Relaxed structures: Fm-3m LiCl(100) on I4/mmm Ca2ZnN2(001)

5 cells of LiCl(100) on 5 of Ca2ZnN2(001), with [03-1] along [2-10]; the film is strained by −0.9% and −0.9% in the plane and +0.8% along its normal. The learned potential PET-MAD placed the film on the substrate, for up to three pairs of terminations. DFT then relaxed up to 6 Å on each side of the interface, with the rest of the substrate held and the rest of the film rigid, and the same atoms of each slab alone.

The interface (40 Ca, 40 Cl, 40 Li, 40 N and 20 Zn atoms), relaxed in r2SCAN+rVV10:
180
Lattice="3.5633 7.1265 0 -7.1265 3.5633 0 0 0 57.6" pbc="T T F"
Ca 0.001 0.002 6.788
Ca -3.562 3.565 6.788
Ca 0.001 3.565 6.788
Ca -3.562 7.128 6.788
Ca 0.001 7.128 6.788
N -1.784 1.784 7.03
N -5.347 5.347 7.03
N -1.784 5.347 7.03
N 1.78 5.347 7.03
N -1.784 8.911 7.03
Zn -1.78 1.784 8.857
Zn -5.344 5.347 8.857
Zn -1.78 5.347 8.857
Zn 1.783 5.347 8.857
Zn -1.78 8.91 8.857
N -1.779 1.78 10.677
N -5.343 5.343 10.677
N -1.779 5.343 10.677
N 1.784 5.343 10.677
N -1.779 8.906 10.677
Ca 0 -0.001 10.879
Ca -3.563 3.562 10.879
Ca 0 3.562 10.879
Ca -3.563 7.126 10.879
Ca 0 7.126 10.879
Ca -1.782 1.782 13.046
Ca -5.345 5.345 13.046
Ca -1.782 5.345 13.046
Ca 1.782 5.345 13.046
Ca -1.782 8.908 13.046
N 0 0 13.259
N -3.563 3.563 13.259
N 0 3.563 13.259
N -3.563 7.127 13.259
N 0 7.127 13.259
Zn 0 0 15.085
Zn -3.563 3.563 15.085
Zn 0 3.563 15.085
Zn -3.563 7.127 15.085
Zn 0 7.127 15.085
N 0 0 16.911
N -3.563 3.563 16.911
N 0 3.563 16.911
N -3.563 7.127 16.911
N 0 7.127 16.911
Ca -1.782 1.782 17.124
Ca -5.345 5.345 17.124
Ca -1.782 5.345 17.124
Ca 1.782 5.345 17.124
Ca -1.782 8.908 17.124
Ca 0 0 19.311
Ca -3.563 3.563 19.311
Ca 0 3.563 19.311
Ca -3.563 7.127 19.311
Ca 0 7.127 19.311
N -1.782 1.782 19.523
N -5.345 5.345 19.523
N -1.782 5.345 19.523
N 1.782 5.345 19.523
N -1.782 8.908 19.523
Zn -1.782 1.782 21.35
Zn -5.345 5.345 21.35
Zn -1.782 5.345 21.35
Zn 1.782 5.345 21.35
Zn -1.782 8.908 21.35
N -1.782 1.782 23.176
N -5.345 5.345 23.176
N -1.782 5.345 23.176
N 1.782 5.345 23.176
N -1.782 8.908 23.176
Ca 0 0 23.389
Ca -3.563 3.563 23.389
Ca 0 3.563 23.389
Ca -3.563 7.127 23.389
Ca 0 7.127 23.389
Ca -1.786 1.777 25.571
Ca -5.345 5.34 25.572
Ca -1.789 5.348 25.572
Ca 1.783 5.351 25.57
Ca -1.788 8.908 25.554
N -3.567 7.124 25.75
N 3.561 7.127 25.737
N -3.566 3.563 25.756
N -0.001 7.127 25.75
N -0.002 3.564 25.911
Zn -0.003 0.002 27.559
Zn -3.595 3.551 27.575
Zn -0.01 7.127 27.569
Zn -3.589 7.154 27.569
Zn 0.006 3.545 27.738
N -0.02 0.013 29.368
N -3.581 3.558 29.393
N -3.594 7.141 29.384
N -0.029 7.112 29.384
Ca -1.845 1.771 29.648
N -0.018 3.544 29.597
Ca -1.855 5.383 29.61
Ca -5.302 5.292 29.693
Ca 1.775 5.407 29.675
Ca -1.806 8.877 29.677
Li -0.006 3.465 31.485
Cl -2.074 3.102 32.624
Cl 0.794 5.347 32.634
Cl -4.162 5.941 32.631
Cl -1.368 8.139 32.64
Cl 0.067 0.206 32.744
Li -4.571 3.538 32.88
Li -3.823 8.449 32.93
Li -1.776 5.711 33.04
Li 1.193 7.747 32.951
Li 0.088 0.341 35.213
Li -2.002 3.097 35.309
Cl -4.534 3.472 35.315
Li 0.786 5.19 35.348
Cl -1.714 5.624 35.346
Li -4.309 5.972 35.265
Cl 1.115 7.742 35.331
Cl -3.85 8.449 35.33
Cl 0.415 2.777 35.368
Li -1.364 8.143 35.37
Cl 0.066 0.271 37.887
Li 0.423 2.765 37.887
Cl -2.072 3.121 37.887
Li -4.566 3.477 37.887
Cl 0.779 5.259 37.887
Li -1.715 5.615 37.887
Cl -4.21 5.972 37.887
Li 1.135 7.753 37.887
Cl -1.359 8.11 37.887
Li -3.853 8.466 37.887
Li 0.066 0.271 40.448
Cl 0.423 2.765 40.448
Li -2.072 3.121 40.448
Cl -4.566 3.477 40.448
Li 0.779 5.259 40.448
Cl -1.715 5.615 40.448
Li -4.21 5.972 40.448
Cl 1.135 7.753 40.448
Li -1.359 8.11 40.448
Cl -3.853 8.466 40.448
Cl 0.066 0.271 43.009
Li 0.423 2.765 43.009
Cl -2.072 3.121 43.009
Li -4.566 3.477 43.009
Cl 0.779 5.259 43.009
Li -1.715 5.615 43.009
Cl -4.21 5.972 43.009
Li 1.135 7.753 43.009
Cl -1.359 8.11 43.009
Li -3.853 8.466 43.009
Li 0.066 0.271 45.571
Cl 0.423 2.765 45.571
Li -2.072 3.121 45.571
Cl -4.566 3.477 45.571
Li 0.779 5.259 45.571
Cl -1.715 5.615 45.571
Li -4.21 5.972 45.571
Cl 1.135 7.753 45.571
Li -1.359 8.11 45.571
Cl -3.853 8.466 45.571
Cl 0.066 0.268 48.104
Cl -2.072 3.119 48.104
Cl 0.779 5.257 48.104
Cl -4.21 5.97 48.104
Cl -1.359 8.108 48.104
Li 0.432 2.769 48.17
Li -4.557 3.482 48.17
Li -1.706 5.62 48.17
Li 1.144 7.758 48.17
Li -3.844 8.471 48.17
Li 0.07 0.273 50.544
Li -2.068 3.124 50.544
Li 0.782 5.262 50.544
Li -4.206 5.974 50.544
Li -1.356 8.112 50.544
Cl 0.425 2.763 50.722
Cl -4.564 3.476 50.722
Cl -1.713 5.614 50.722
Cl 1.138 7.752 50.722
Cl -3.851 8.464 50.722

The strained slab of Fm-3m LiCl(100) alone (40 Cl and 40 Li atoms), relaxed in r2SCAN+rVV10:
80
Lattice="3.5633 7.1265 0 -7.1265 3.5633 0 0 0 32" pbc="T T F"
Cl 0.009 0.292 7.009
Cl -2.128 3.144 7.01
Cl 0.722 5.284 7.011
Cl -4.267 5.994 7.012
Cl -1.413 8.135 7.011
Li 0.357 2.784 7.199
Li -4.618 3.505 7.193
Li -1.775 5.646 7.197
Li 1.077 7.778 7.193
Li -3.921 8.503 7.196
Li 0.724 5.284 9.549
Li -4.267 5.999 9.543
Li -1.413 8.131 9.54
Li 0.012 0.295 9.554
Cl 0.367 2.79 9.623
Li -2.129 3.149 9.551
Cl -4.623 3.504 9.622
Cl -1.771 5.639 9.624
Cl 1.079 7.779 9.625
Cl -3.909 8.491 9.624
Cl 0.01 0.297 12.156
Li 0.366 2.791 12.156
Cl -2.128 3.148 12.156
Li -4.623 3.504 12.156
Cl 0.722 5.286 12.156
Li -1.772 5.642 12.156
Cl -4.266 5.998 12.156
Li 1.079 7.78 12.156
Cl -1.416 8.136 12.156
Li -3.91 8.492 12.156
Li 0.01 0.297 14.717
Cl 0.366 2.791 14.717
Li -2.128 3.148 14.717
Cl -4.623 3.504 14.717
Li 0.722 5.286 14.717
Cl -1.772 5.642 14.717
Li -4.266 5.998 14.717
Cl 1.079 7.78 14.717
Li -1.416 8.136 14.717
Cl -3.91 8.492 14.717
Cl 0.01 0.297 17.279
Li 0.366 2.791 17.279
Cl -2.128 3.148 17.279
Li -4.623 3.504 17.279
Cl 0.722 5.286 17.279
Li -1.772 5.642 17.279
Cl -4.266 5.998 17.279
Li 1.079 7.78 17.279
Cl -1.416 8.136 17.279
Li -3.91 8.492 17.279
Li 0.01 0.297 19.84
Cl 0.366 2.791 19.84
Li -2.128 3.148 19.84
Cl -4.623 3.504 19.84
Li 0.722 5.286 19.84
Cl -1.772 5.642 19.84
Li -4.266 5.998 19.84
Cl 1.079 7.78 19.84
Li -1.416 8.136 19.84
Cl -3.91 8.492 19.84
Cl 0.009 0.295 22.373
Li 0.375 2.796 22.439
Cl -2.129 3.146 22.373
Li -4.614 3.509 22.439
Cl 0.722 5.284 22.373
Li -1.763 5.647 22.439
Cl -4.267 5.996 22.373
Li 1.087 7.785 22.439
Cl -1.416 8.134 22.373
Li -3.901 8.497 22.439
Li 0.013 0.3 24.813
Li -2.125 3.15 24.813
Li 0.725 5.288 24.813
Li -4.263 6.001 24.813
Li -1.413 8.139 24.813
Cl 0.368 2.79 24.991
Cl -4.62 3.502 24.991
Cl -1.77 5.64 24.991
Cl 1.081 7.778 24.991
Cl -3.908 8.491 24.991
